Relaxed structures from a DFT study of interstitial H in amorphous InGaZnO4 (cooled at 270 K/ps)

They can include metastable forms and reference structures, such as a clean host or a free molecule. Learned potentials proposed many of the starting structures, and made any amorphous part.

A periodic cell (Ga24HIn24O96Zn24, charge -1), relaxed in HSE06:
169
Lattice="13.0541 0 0 0 13.0541 0 0 0 13.0541" pbc="T T T"
O 11.209 4.346 0.236
O 4.391 11.956 0.242
O 9.801 2.078 0.292
In 4.696 6.906 0.413
O 10.01 11.813 0.449
O 7.239 10.293 0.628
O 9.651 8.194 0.744
Zn 3.704 3.456 0.867
Zn 6.649 4.623 0.948
In 2.499 12.65 0.966
O 0.09 2.51 1.098
O 0.268 12.184 1.063
O 4.757 9.33 1.227
O 2.186 10.1 1.162
Zn 9.433 0.405 1.321
Ga 11.299 2.753 1.257
In 9.165 10.143 1.304
O 8.727 4.883 1.366
O 3.038 1.624 1.592
Ga 0.411 10.199 1.565
Zn 6.668 1.684 1.742
O 6.229 6.337 1.717
Zn 12.295 7.012 1.724
In 5.649 11.176 1.836
Zn 9.363 6.669 1.944
O 3.079 7.112 1.938
O 5.627 3.294 1.963
O 0.406 5.326 1.963
Ga 3.203 8.946 2.18
O 12.912 8.656 2.435
O 2.849 4.3 2.53
O 5.764 0.151 2.599
O 11.062 0.647 2.552
O 8.314 1.219 2.715
Ga 12.585 12.781 2.681
In 1.587 2.53 2.782
Ga 2.005 5.913 2.762
O 3.175 12.161 2.864
O 10.97 3.322 2.996
Zn 9.143 4.231 3.121
O 11.001 6.372 3.08
O 10.024 10.043 3.144
Zn 4.065 0.811 3.244
O 0.056 11.099 3.353
Zn 4.551 3.913 3.517
Ga 6.613 6.445 3.472
O 6.902 10.95 3.558
O 8.411 6.122 3.724
O 0.71 0.689 3.756
In 12.393 4.799 3.788
O 3.368 9.099 3.937
In 9.948 1.574 4.134
O 6.293 8.101 4.141
In 11.92 9.356 4.095
Zn 1.791 12.053 4.122
In 7.088 0.007 4.236
O 3.557 2.351 4.297
O 5.172 5.611 4.345
O 1.062 6.267 4.327
O 0.708 3.301 4.567
Ga 9.424 10.871 4.656
O 9.096 12.664 4.696
O 9.044 3.362 4.82
Ga 6.674 9.72 4.909
In 9.979 6.478 5.12
In 4.482 7.677 5.125
Zn 12.984 1.673 5.368
Zn 2.284 9.675 5.407
O 6.872 1.859 5.494
O 10.825 8.298 5.509
O 11.098 10.918 5.544
O 11.468 5.107 5.613
O 0.415 9.029 5.61
O 5.418 12.69 5.574
Ga 1.186 7.281 5.847
O 8.283 9.948 5.763
O 11.174 1.455 5.928
O 2.404 11.525 5.871
O 5.214 9.624 6.034
In 2.588 2.916 6.066
Ga 7.878 3.235 6.206
Zn 5.068 5.03 6.339
O 2.823 7.976 6.291
O 3.231 4.847 6.412
Zn 4.38 11.382 6.501
Zn 10.696 12.571 6.455
Ga 5.579 1.15 6.578
O 6.833 4.594 6.746
O 1.249 1.278 6.825
O 8.958 6.909 6.88
Zn 9.447 8.78 6.852
Zn 12.28 10.064 6.87
O 5.385 6.936 7.045
Zn 1.186 12.405 7.138
O 4.14 2.053 7.202
O 9.245 0.386 7.34
In 12.476 4.736 7.314
O 0.738 6.435 7.411
O 12.276 12.104 7.641
Ga 10.318 1.865 7.777
O 8.906 3.123 7.82
O 1.221 3.698 7.8
In 7.266 6.399 7.838
Zn 2.427 5.347 8.079
In 4.958 8.749 8.062
O 6.274 0.901 8.282
O 11.662 3.07 8.361
O 4.699 10.817 8.356
Ga 1.201 2.046 8.595
O 12.626 9.224 8.569
O 9.712 9.669 8.622
Zn 7.927 13.044 8.585
O 1.84 11.645 8.722
O 6.957 8.405 8.77
Zn 12.946 7.255 9.036
O 11.836 5.694 9.118
O 3.245 8.413 9.135
In 4.745 1.875 9.29
Ga 12.028 12.819 9.352
O 10.551 0.876 9.475
Ga 8.432 3.654 9.532
H 4.757 3.799 9.466
Ga 8.065 9.679 9.47
In 1.76 9.769 9.487
O 7.395 11.409 9.507
O 7.475 5.205 9.561
O 0.393 0.85 9.746
O 2.691 1.848 9.702
Ga 11.22 9.744 9.663
Ga 5.55 11.395 9.841
O 2.731 5.487 9.936
Ga 11.625 4.106 9.963
In 2.447 12.774 10.343
O 8.022 2.033 10.422
O 11.685 11.346 10.445
O 4.638 12.889 10.406
Zn 2.834 7.233 10.629
O 0.884 8.083 10.551
O 9.963 3.742 10.72
O 11.149 8.479 11.025
O 12.897 3.622 11.144
In 3.621 4.05 11.105
O 5.507 10.143 11.239
O 2.295 10.813 11.208
In 10.091 1.641 11.333
Zn 7.272 6.027 11.309
O 8.424 9.168 11.256
O 5.04 2.322 11.457
Ga 6.866 2.451 11.821
O 9.202 6.198 11.795
O 11.881 0.763 12.021
Ga 9.648 7.923 11.963
Ga 12.8 8.34 11.97
In 0.643 1.908 12.074
O 2.02 0.442 12.214
O 6.351 7.45 12.18
Ga 6.785 9.23 12.217
Zn 5.134 0.364 12.27
O 7.536 4.117 12.265
O 3.386 7.944 12.266
In 3.696 9.994 12.436
O 2.088 3.646 12.536
In 11.867 11.827 12.525
Ga 9.462 4.574 12.69
O 4.61 4.893 12.787
In 0.244 4.761 12.935
O 12.732 6.801 12.895
O 6.864 1.031 12.966
O 12.584 9.882 12.963

A periodic cell (Ga24HIn24O96Zn24, charge -1), relaxed in r2SCAN:
169
Lattice="13.0541 0 0 0 13.0541 0 0 0 13.0541" pbc="T T T"
O 9.731 2.023 0.328
O 11.165 4.308 0.271
O 4.314 11.834 0.294
In 4.635 6.9 0.401
O 7.163 10.302 0.647
O 9.998 11.755 0.629
O 9.691 8.257 0.795
Zn 3.663 3.507 0.92
Zn 6.716 4.745 0.914
O 0.301 12.285 1.046
O 0.027 2.517 1.054
In 2.457 12.585 1.082
O 4.684 9.216 1.186
O 2.161 10.183 1.207
Ga 11.226 2.695 1.314
Zn 9.473 0.371 1.416
O 8.747 5.013 1.363
In 9.021 10.129 1.503
Ga 0.361 10.133 1.572
O 3.022 1.673 1.691
Zn 6.744 1.79 1.661
Zn 12.406 6.993 1.659
O 5.689 3.392 1.844
O 6.173 6.386 1.758
In 5.529 11.075 1.921
O 0.424 5.278 1.967
Zn 9.457 6.748 1.996
O 3.044 7.06 1.972
Ga 3.105 8.901 2.167
O 5.902 0.145 2.424
O 11.141 0.828 2.48
O 0.18 8.49 2.451
O 8.337 1.341 2.693
In 1.401 2.506 2.733
O 2.896 4.216 2.701
Ga 12.534 12.712 2.708
Ga 2.012 5.839 2.827
O 10.86 3.439 2.988
O 12.526 10.914 3.045
O 3.346 12.239 2.962
Zn 4.272 0.978 3.063
Zn 9.011 4.247 3.099
O 11.106 6.663 3.169
O 9.854 9.731 3.33
Zn 4.767 4.18 3.38
Ga 6.653 6.624 3.482
O 6.984 10.911 3.461
O 8.438 6.192 3.723
O 0.637 0.599 3.804
In 12.323 4.864 3.793
In 11.848 9.054 3.934
O 3.433 9.24 3.884
In 7.217 13.014 4.082
In 10.015 1.655 4.16
O 6.381 8.25 4.209
O 4.807 2.451 4.351
O 0.5 3.294 4.426
O 5.178 5.797 4.375
O 1.084 6.189 4.383
O 9.244 12.646 4.464
Zn 2.374 12.914 4.484
H 5.681 2.268 4.802
O 8.953 3.405 4.804
Ga 9.555 10.87 4.755
Ga 6.688 9.914 5.002
In 4.505 7.826 5.12
In 9.923 6.52 5.198
Zn 2.199 9.82 5.236
O 0.41 8.982 5.427
Zn 0.016 1.738 5.47
O 6.978 1.717 5.602
O 11.374 5.114 5.631
O 11.185 10.949 5.633
O 5.857 12.307 5.629
O 10.861 8.321 5.702
In 3.039 2.283 5.823
Ga 1.226 7.305 5.824
O 11.21 1.508 5.936
O 8.293 10.109 5.88
O 2.435 11.604 5.927
O 5.207 9.655 6.087
Ga 7.841 3.25 6.227
O 2.806 8.106 6.246
Zn 4.963 5.057 6.278
O 3.317 4.236 6.548
Zn 4.325 11.409 6.551
Zn 10.869 12.575 6.561
O 6.742 4.577 6.728
Zn 12.121 9.655 6.721
Ga 6.044 0.651 6.779
O 8.837 6.959 6.885
Zn 9.305 8.817 6.924
O 1.249 1.354 7.002
O 5.265 6.924 7.082
O 4.358 1.336 7.194
Zn 1.131 12.431 7.222
O 9.277 0.347 7.265
In 12.432 4.735 7.305
O 0.783 6.421 7.373
Ga 10.296 1.857 7.726
O 8.871 3.115 7.804
In 7.155 6.385 7.84
O 12.317 12.306 7.834
Zn 2.422 5.145 7.997
In 4.97 8.817 8.096
O 0.985 3.874 8.281
O 11.561 3.048 8.385
O 4.85 10.924 8.38
O 6.535 0.611 8.529
O 12.662 9.232 8.516
Ga 1.251 2.153 8.704
O 9.729 9.682 8.657
O 2.008 11.691 8.725
O 6.97 8.426 8.777
Zn 8.341 12.985 8.853
Zn 12.976 7.216 9.003
O 11.768 5.737 9.093
In 4.787 1.6 9.209
O 3.266 8.53 9.174
O 10.396 0.805 9.527
Ga 8.493 3.709 9.517
Ga 8.1 9.653 9.542
In 1.685 9.798 9.455
Ga 12.031 12.937 9.547
O 7.511 5.245 9.556
Ga 11.271 9.787 9.64
O 7.554 11.411 9.71
O 2.815 2.131 9.758
O 3.069 5.504 9.762
O 0.513 0.9 9.912
Ga 11.661 4.131 9.946
Ga 5.69 11.485 9.866
O 8.067 2.102 10.44
Zn 2.891 7.21 10.536
O 0.898 8.033 10.507
O 11.745 11.341 10.505
In 2.418 12.729 10.45
O 4.642 12.918 10.526
O 5.287 3.043 10.589
O 9.988 3.817 10.739
O 11.173 8.514 11.004
In 3.456 4.005 11.082
O 12.87 3.58 11.162
O 5.491 10.187 11.24
Zn 7.299 6.117 11.274
O 8.411 9.156 11.319
O 2.14 10.784 11.27
In 10.052 1.713 11.373
Ga 6.761 2.702 11.617
O 9.229 6.286 11.785
O 11.845 0.693 11.943
Ga 12.82 8.31 11.93
Ga 9.701 7.997 12.016
In 0.628 1.835 12.087
O 7.559 4.243 12.25
O 6.287 7.459 12.161
O 3.267 7.892 12.244
Ga 6.749 9.239 12.236
O 2.22 0.542 12.297
Zn 5.126 0.166 12.402
In 3.639 9.938 12.396
O 2.042 3.601 12.597
In 11.819 11.776 12.608
Ga 9.478 4.675 12.67
O 6.45 1.383 12.821
O 4.508 4.869 12.785
O 12.676 6.752 12.833
In 0.183 4.696 12.951
O 12.562 9.816 12.991

A periodic cell (Ga24HIn24O96Zn24, charge -1), relaxed in HSE06:
169
Lattice="13.0541 0 0 0 13.0541 0 0 0 13.0541" pbc="T T T"
O 9.757 2.02 0.306
O 11.158 4.315 0.274
O 4.314 11.841 0.319
In 4.634 6.881 0.393
O 10.019 11.753 0.596
O 7.194 10.282 0.659
O 9.691 8.243 0.781
Zn 3.635 3.515 0.914
Zn 6.717 4.729 0.912
O 0.315 12.284 1.044
O 0.028 2.519 1.067
In 2.46 12.605 1.096
O 4.702 9.237 1.199
O 2.164 10.156 1.223
Ga 11.228 2.702 1.309
Zn 9.487 0.375 1.394
O 8.734 4.991 1.356
In 9.074 10.124 1.455
Ga 0.365 10.138 1.576
O 3.002 1.69 1.695
Zn 6.734 1.766 1.657
Zn 12.386 6.99 1.676
O 5.687 3.377 1.827
O 6.152 6.364 1.758
In 5.569 11.076 1.905
O 0.418 5.282 1.961
Zn 9.435 6.728 1.98
O 3.037 7.065 1.96
Ga 3.133 8.899 2.175
O 5.889 0.132 2.44
O 11.13 0.81 2.488
O 0.092 8.517 2.462
O 8.33 1.304 2.684
In 1.397 2.511 2.75
O 2.886 4.227 2.694
Ga 12.55 12.735 2.696
Ga 2.003 5.845 2.815
O 10.858 3.416 2.986
O 3.297 12.275 2.972
Zn 4.26 0.986 3.063
Zn 9.034 4.25 3.105
O 11.066 6.579 3.144
O 12.569 10.949 3.054
O 9.866 9.791 3.303
Zn 4.76 4.174 3.361
Ga 6.641 6.606 3.478
O 6.948 10.92 3.49
O 8.424 6.184 3.722
O 0.623 0.624 3.803
In 12.311 4.857 3.787
O 3.437 9.216 3.894
In 11.853 9.155 3.967
In 7.193 13.013 4.099
In 10.004 1.636 4.154
O 6.366 8.231 4.195
O 4.832 2.46 4.343
O 0.481 3.307 4.416
O 5.171 5.79 4.372
O 1.076 6.204 4.364
O 9.207 12.66 4.508
Zn 2.354 12.939 4.512
Ga 9.529 10.885 4.749
H 5.703 2.284 4.784
O 8.958 3.376 4.798
Ga 6.689 9.875 4.989
In 4.508 7.812 5.124
In 9.937 6.537 5.167
Zn 2.212 9.815 5.245
O 0.417 8.994 5.444
Zn 0.014 1.757 5.481
O 6.98 1.723 5.609
O 11.383 5.144 5.628
O 11.166 10.938 5.621
O 5.817 12.356 5.64
O 10.863 8.332 5.671
In 3.037 2.299 5.81
Ga 1.222 7.304 5.811
O 11.2 1.494 5.935
O 8.289 10.085 5.861
O 2.446 11.598 5.938
O 5.222 9.638 6.089
Ga 7.853 3.248 6.223
O 2.81 8.08 6.23
Zn 4.971 5.051 6.28
O 3.317 4.242 6.549
Zn 4.345 11.39 6.548
Zn 10.893 12.577 6.553
O 6.759 4.582 6.711
Zn 12.131 9.667 6.734
Ga 5.998 0.703 6.775
O 8.844 6.958 6.853
Zn 9.317 8.813 6.918
O 1.232 1.361 7.026
O 5.29 6.921 7.077
O 4.348 1.415 7.22
Zn 1.167 12.442 7.242
O 9.311 0.319 7.314
In 12.417 4.772 7.311
O 0.774 6.43 7.363
Ga 10.3 1.854 7.743
O 8.855 3.087 7.809
In 7.179 6.375 7.819
O 12.339 12.273 7.822
Zn 2.411 5.13 8.004
In 4.98 8.792 8.09
O 0.955 3.882 8.291
O 11.525 3.11 8.355
O 4.838 10.884 8.386
O 6.494 0.611 8.521
O 12.657 9.24 8.531
Ga 1.264 2.168 8.713
O 9.728 9.667 8.667
O 6.97 8.407 8.778
O 1.994 11.682 8.766
Zn 8.271 12.946 8.805
Zn 12.986 7.235 9.001
O 11.78 5.757 9.108
In 4.77 1.598 9.231
O 3.269 8.518 9.154
O 10.492 0.866 9.523
Ga 8.501 3.702 9.516
O 7.522 5.24 9.534
Ga 8.095 9.635 9.541
In 1.714 9.79 9.476
Ga 12.067 12.931 9.521
Ga 11.27 9.795 9.65
O 7.522 11.384 9.697
O 2.818 2.17 9.771
O 3.07 5.498 9.771
O 0.537 0.897 9.913
Ga 11.665 4.143 9.937
Ga 5.661 11.451 9.872
O 8.095 2.097 10.444
Zn 2.907 7.213 10.534
O 0.902 8.05 10.516
O 11.74 11.357 10.5
In 2.404 12.714 10.48
O 4.623 12.899 10.52
O 5.287 3.013 10.618
O 9.993 3.823 10.732
O 11.174 8.529 11.019
In 3.457 4.002 11.079
O 12.839 3.574 11.178
Zn 7.302 6.104 11.261
O 8.403 9.143 11.316
O 5.491 10.192 11.278
O 2.171 10.772 11.28
In 10.099 1.728 11.358
Ga 6.781 2.675 11.616
O 9.225 6.279 11.785
Ga 12.822 8.315 11.939
O 11.869 0.703 11.968
Ga 9.699 7.987 12.003
In 0.633 1.849 12.101
O 7.558 4.23 12.239
O 6.297 7.447 12.172
O 3.307 7.901 12.238
Ga 6.751 9.225 12.249
O 2.206 0.54 12.306
Zn 5.133 0.145 12.389
In 3.643 9.939 12.43
O 2.02 3.616 12.576
In 11.842 11.789 12.597
Ga 9.472 4.666 12.665
O 6.47 1.351 12.81
O 4.48 4.869 12.776
O 12.692 6.761 12.843
In 0.168 4.705 12.952
O 12.584 9.835 12.984
